Relaxed structures: P63/mmc Ti2InN(0001) on R-3m KLaTe2(0001)

9 cells of Ti2InN(0001) on 4 of KLaTe2(0001), with [1-210] along [1-210]; the film is strained by +2.1% and +2.1% in the plane and −1.3% along its normal. The learned potential PET-MAD placed the film on the substrate, for up to three pairs of terminations. DFT then relaxed up to 6 Å on each side of the interface, with the rest of the substrate held and the rest of the film rigid, and the same atoms of each slab alone.

The interface (18 In, 12 K, 12 La, 18 N, 24 Te and 36 Ti atoms), relaxed in r2SCAN+rVV10:
120
Lattice="-9.3835 0 0 4.6917 -8.1263 0 0 0 51.84" pbc="T T F"
K -2.374 -4.082 6.819
K -4.72 -0.019 6.819
Te -4.708 -5.43 8.742
Te 0.013 -5.412 8.706
Te -7.054 -1.367 8.742
Te -2.333 -1.349 8.706
La -2.369 -6.787 10.511
La 2.365 -6.765 10.489
La -4.714 -2.724 10.511
La 0.019 -2.702 10.489
Te -2.346 -4.063 12.268
Te 2.346 -4.063 12.268
Te -4.692 0 12.268
Te 0 0 12.268
K -4.692 -5.418 14.532
K 0 -5.418 14.532
K -7.038 -1.354 14.532
K -2.346 -1.354 14.532
Te -2.346 -6.772 16.796
Te 2.346 -6.772 16.796
Te -4.692 -2.709 16.796
Te 0 -2.709 16.796
La -2.346 -4.063 18.576
La 2.346 -4.063 18.576
La -4.692 0 18.576
La 0 0 18.576
Te -4.692 -5.418 20.355
Te 0 -5.418 20.355
Te -7.038 -1.354 20.355
Te -2.346 -1.354 20.355
K -2.346 -6.772 22.619
K 2.346 -6.772 22.619
K -4.692 -2.709 22.619
K 0 -2.709 22.619
Te -2.346 -4.063 24.883
Te 2.346 -4.063 24.883
Te -4.692 0 24.883
Te 0 0 24.883
La -4.711 -5.426 26.665
La 0.019 -5.405 26.678
La -7.056 -1.363 26.665
La -2.328 -1.342 26.676
Te -2.377 -6.785 28.441
Te 2.375 -6.755 28.444
Te -4.725 -2.724 28.43
Te 0.029 -2.689 28.445
K -2.341 -4.041 30.341
K -4.68 0 30.337
In -2.45 -7.038 33.612
In 3.779 -7.05 33.627
In 2.216 -4.336 33.649
In -2.489 -1.63 33.635
In 0.639 -1.63 33.621
In 0.683 -7.018 33.701
In -4.04 -4.346 33.67
In -0.878 -4.343 33.685
In -5.608 -1.628 33.657
Ti -4.023 -7.947 36.046
Ti 2.231 -7.954 36.072
Ti -0.898 -7.948 36.071
Ti -5.591 -5.242 36.061
Ti -2.461 -5.243 36.071
Ti 0.667 -5.24 36.087
Ti -7.155 -2.531 36.057
Ti -4.028 -2.532 36.071
Ti -0.902 -2.532 36.067
N -4.028 -6.146 37.14
N 2.232 -6.146 37.148
N -5.593 -3.436 37.142
N -2.462 -3.435 37.145
N 0.665 -3.431 37.146
N -7.157 -0.727 37.139
N -4.026 -0.725 37.147
N -0.893 -0.725 37.139
N -0.897 -6.144 37.151
Ti -2.468 -7.048 38.208
Ti 0.664 -7.047 38.214
Ti 3.794 -7.046 38.208
Ti -4.031 -4.338 38.208
Ti -0.902 -4.334 38.212
Ti 2.229 -4.334 38.21
Ti -5.596 -1.629 38.208
Ti -2.464 -1.627 38.209
Ti 0.663 -1.625 38.207
In -4.025 -7.949 40.569
In -0.897 -7.949 40.569
In 2.23 -7.949 40.569
In -5.589 -5.24 40.569
In -2.461 -5.24 40.569
In 0.667 -5.24 40.569
In -7.153 -2.531 40.569
In -4.025 -2.531 40.569
In -0.897 -2.531 40.569
Ti -2.466 -7.051 42.916
Ti 0.662 -7.051 42.916
Ti 3.79 -7.051 42.916
Ti -4.03 -4.342 42.916
Ti -0.902 -4.342 42.916
Ti 2.226 -4.342 42.916
Ti -5.594 -1.634 42.916
Ti -2.466 -1.634 42.916
Ti 0.662 -1.634 42.916
N -4.031 -6.148 43.969
N -0.903 -6.148 43.969
N 2.225 -6.148 43.969
N -5.595 -3.439 43.969
N -2.467 -3.439 43.969
N 0.661 -3.439 43.969
N -7.159 -0.73 43.969
N -4.031 -0.73 43.969
N -0.903 -0.73 43.969
Ti -4.031 -7.957 45.036
Ti -0.903 -7.957 45.036
Ti 2.225 -7.957 45.036
Ti -5.595 -5.249 45.036
Ti -2.467 -5.249 45.036
Ti 0.661 -5.249 45.036
Ti -7.159 -2.54 45.036
Ti -4.031 -2.54 45.036
Ti -0.903 -2.54 45.036

The strained slab of P63/mmc Ti2InN(0001) alone (18 In, 18 N and 36 Ti atoms), relaxed in r2SCAN+rVV10:
72
Lattice="-9.3835 0 0 4.6917 -8.1263 0 0 0 25.6" pbc="T T F"
In -2.471 -7.043 7.118
In 0.657 -7.043 7.118
In 3.785 -7.043 7.118
In -4.034 -4.334 7.118
In -0.907 -4.334 7.118
In 2.221 -4.334 7.118
In -5.598 -1.625 7.118
In -2.471 -1.625 7.118
In 0.657 -1.625 7.118
Ti -4.027 -7.945 9.525
Ti -0.899 -7.945 9.525
Ti 2.229 -7.945 9.525
Ti -5.591 -5.236 9.525
Ti -2.463 -5.236 9.525
Ti 0.665 -5.236 9.525
Ti -7.155 -2.527 9.525
Ti -4.027 -2.527 9.525
Ti -0.899 -2.527 9.525
N -4.026 -6.139 10.601
N -0.898 -6.139 10.601
N 2.229 -6.139 10.601
N -5.59 -3.431 10.601
N -2.462 -3.431 10.601
N 0.665 -3.431 10.601
N -7.154 -0.722 10.601
N -4.026 -0.722 10.601
N -0.898 -0.722 10.601
Ti -2.464 -7.041 11.666
Ti 0.663 -7.041 11.666
Ti 3.791 -7.041 11.666
Ti -4.028 -4.332 11.666
Ti -0.901 -4.332 11.666
Ti 2.227 -4.332 11.666
Ti -5.592 -1.623 11.666
Ti -2.465 -1.623 11.666
Ti 0.663 -1.623 11.666
In -4.024 -7.94 14.026
In -0.896 -7.94 14.026
In 2.232 -7.94 14.026
In -5.588 -5.231 14.026
In -2.46 -5.231 14.026
In 0.668 -5.231 14.026
In -7.152 -2.522 14.026
In -4.024 -2.522 14.026
In -0.896 -2.522 14.026
Ti -2.465 -7.042 16.373
Ti 0.663 -7.042 16.373
Ti 3.791 -7.042 16.373
Ti -4.029 -4.334 16.373
Ti -0.901 -4.334 16.373
Ti 2.227 -4.334 16.373
Ti -5.592 -1.625 16.373
Ti -2.465 -1.625 16.373
Ti 0.663 -1.625 16.373
N -4.029 -6.139 17.426
N -0.902 -6.139 17.426
N 2.226 -6.139 17.426
N -5.593 -3.43 17.426
N -2.466 -3.43 17.426
N 0.662 -3.43 17.426
N -7.157 -0.721 17.426
N -4.029 -0.721 17.426
N -0.902 -0.721 17.426
Ti -4.03 -7.949 18.493
Ti -0.902 -7.949 18.493
Ti 2.226 -7.949 18.493
Ti -5.594 -5.24 18.493
Ti -2.466 -5.24 18.493
Ti 0.662 -5.24 18.493
Ti -7.158 -2.531 18.493
Ti -4.03 -2.531 18.493
Ti -0.902 -2.531 18.493

The interface (18 In, 12 K, 12 La, 18 N, 24 Te and 36 Ti atoms), relaxed in r2SCAN+rVV10:
120
Lattice="-9.3835 0 0 4.6917 -8.1263 0 0 0 51.2" pbc="T T F"
K -2.374 -4.082 6.544
K -4.72 -0.019 6.544
Te 0.013 -5.412 8.431
Te -2.333 -1.349 8.431
Te -4.708 -5.43 8.468
Te -7.054 -1.367 8.468
La -2.369 -6.787 10.236
La 2.365 -6.765 10.214
La -4.714 -2.724 10.236
La 0.019 -2.702 10.214
Te -2.346 -4.063 11.994
Te 2.346 -4.063 11.994
Te -4.692 0 11.994
Te 0 0 11.994
K -4.692 -5.418 14.258
K 0 -5.418 14.258
K -7.038 -1.354 14.258
K -2.346 -1.354 14.258
Te -2.346 -6.772 16.521
Te 2.346 -6.772 16.521
Te -4.692 -2.709 16.521
Te 0 -2.709 16.521
La -2.346 -4.063 18.301
La 2.346 -4.063 18.301
La -4.692 0 18.301
La 0 0 18.301
Te -4.692 -5.418 20.081
Te 0 -5.418 20.081
Te -7.038 -1.354 20.081
Te -2.346 -1.354 20.081
K -2.346 -6.772 22.344
K 2.346 -6.772 22.344
K -4.692 -2.709 22.344
K 0 -2.709 22.344
Te -2.346 -4.063 24.608
Te 2.346 -4.063 24.608
Te -4.692 0 24.608
Te 0 0 24.608
La -4.712 -5.43 26.386
La 0.016 -5.407 26.407
La -7.059 -1.363 26.386
La -2.328 -1.343 26.404
Te -2.378 -6.788 28.132
Te -4.727 -2.725 28.109
Te 2.371 -6.755 28.17
Te 0.026 -2.692 28.17
K -2.378 -4.055 30.065
K -4.703 -0.025 30.067
Ti -4.337 -6.059 33.383
Ti -1.227 -6.074 33.408
Ti 1.876 -6.094 33.361
Ti -5.898 -3.355 33.374
Ti -2.791 -3.364 33.439
Ti 0.31 -3.38 33.36
Ti -7.458 -0.652 33.381
Ti -4.355 -0.656 33.442
Ti -1.258 -0.677 33.369
N 3.467 -6.979 34.425
N 1.903 -4.27 34.422
N 0.34 -1.562 34.424
N -2.799 -6.985 34.453
N 0.343 -6.975 34.479
N -4.364 -4.278 34.467
N -1.22 -4.269 34.478
N -5.929 -1.569 34.467
N -2.783 -1.559 34.485
Ti -4.363 -7.888 35.53
Ti 1.916 -7.873 35.549
Ti -5.929 -5.178 35.531
Ti 0.348 -5.167 35.542
Ti -7.492 -2.471 35.531
Ti -1.211 -2.457 35.55
Ti -1.237 -7.88 35.553
Ti -2.795 -5.182 35.553
Ti -4.364 -2.47 35.557
In -4.354 -6.079 37.911
In -1.226 -6.079 37.911
In 1.902 -6.079 37.911
In -5.918 -3.37 37.911
In -2.79 -3.37 37.911
In 0.338 -3.37 37.911
In -7.481 -0.661 37.911
In -4.354 -0.661 37.911
In -1.226 -0.661 37.911
Ti -4.351 -7.884 40.251
Ti -1.223 -7.884 40.251
Ti 1.905 -7.884 40.251
Ti -5.915 -5.175 40.251
Ti -2.787 -5.175 40.251
Ti 0.341 -5.175 40.251
Ti -7.479 -2.466 40.251
Ti -4.351 -2.466 40.251
Ti -1.223 -2.466 40.251
N -2.788 -6.981 41.318
N 0.34 -6.981 41.318
N 3.468 -6.981 41.318
N -4.352 -4.272 41.318
N -1.224 -4.272 41.318
N 1.904 -4.272 41.318
N -5.916 -1.563 41.318
N -2.788 -1.563 41.318
N 0.34 -1.563 41.318
Ti -4.349 -6.077 42.394
Ti -1.221 -6.077 42.394
Ti 1.907 -6.077 42.394
Ti -5.913 -3.368 42.394
Ti -2.785 -3.368 42.394
Ti 0.343 -3.368 42.394
Ti -7.477 -0.659 42.394
Ti -4.349 -0.659 42.394
Ti -1.221 -0.659 42.394
In -4.343 -7.873 44.834
In -1.215 -7.873 44.834
In 1.913 -7.873 44.834
In -5.907 -5.164 44.834
In -2.779 -5.164 44.834
In 0.349 -5.164 44.834
In -7.471 -2.455 44.834
In -4.343 -2.455 44.834
In -1.215 -2.455 44.834

The strained slab of P63/mmc Ti2InN(0001) alone (18 In, 18 N and 36 Ti atoms), relaxed in r2SCAN+rVV10:
72
Lattice="-9.3835 0 0 4.6917 -8.1263 0 0 0 25.6" pbc="T T F"
Ti -4.351 -6.069 7.048
Ti -1.223 -6.069 7.048
Ti 1.904 -6.069 7.048
Ti -5.915 -3.36 7.048
Ti -2.787 -3.36 7.048
Ti 0.341 -3.36 7.048
Ti -7.479 -0.651 7.048
Ti -4.351 -0.651 7.048
Ti -1.223 -0.651 7.048
N -2.786 -6.972 8.116
N 0.341 -6.972 8.116
N 3.469 -6.972 8.116
N -4.35 -4.263 8.116
N -1.222 -4.263 8.116
N 1.905 -4.263 8.116
N -5.914 -1.554 8.116
N -2.786 -1.554 8.116
N 0.341 -1.554 8.116
Ti -4.352 -7.873 9.203
Ti -1.224 -7.873 9.203
Ti 1.903 -7.873 9.203
Ti -5.916 -5.165 9.203
Ti -2.788 -5.165 9.203
Ti 0.339 -5.165 9.203
Ti -7.48 -2.456 9.203
Ti -4.352 -2.456 9.203
Ti -1.224 -2.456 9.203
In -4.35 -6.069 11.571
In -1.222 -6.069 11.571
In 1.906 -6.069 11.571
In -5.914 -3.36 11.571
In -2.786 -3.36 11.571
In 0.342 -3.36 11.571
In -7.478 -0.651 11.571
In -4.35 -0.651 11.571
In -1.222 -0.651 11.571
Ti -4.347 -7.874 13.911
Ti -1.219 -7.874 13.911
Ti 1.909 -7.874 13.911
Ti -5.911 -5.165 13.911
Ti -2.783 -5.165 13.911
Ti 0.345 -5.165 13.911
Ti -7.475 -2.456 13.911
Ti -4.347 -2.456 13.911
Ti -1.219 -2.456 13.911
N -2.784 -6.971 14.978
N 0.344 -6.971 14.978
N 3.471 -6.971 14.978
N -4.348 -4.262 14.978
N -1.22 -4.262 14.978
N 1.907 -4.262 14.978
N -5.912 -1.553 14.978
N -2.784 -1.553 14.978
N 0.344 -1.553 14.978
Ti -4.345 -6.066 16.054
Ti -1.217 -6.066 16.054
Ti 1.91 -6.066 16.054
Ti -5.909 -3.358 16.054
Ti -2.781 -3.358 16.054
Ti 0.346 -3.358 16.054
Ti -7.473 -0.649 16.054
Ti -4.345 -0.649 16.054
Ti -1.217 -0.649 16.054
In -4.339 -7.863 18.494
In -1.211 -7.863 18.494
In 1.916 -7.863 18.494
In -5.903 -5.154 18.494
In -2.775 -5.154 18.494
In 0.352 -5.154 18.494
In -7.467 -2.445 18.494
In -4.339 -2.445 18.494
In -1.211 -2.445 18.494
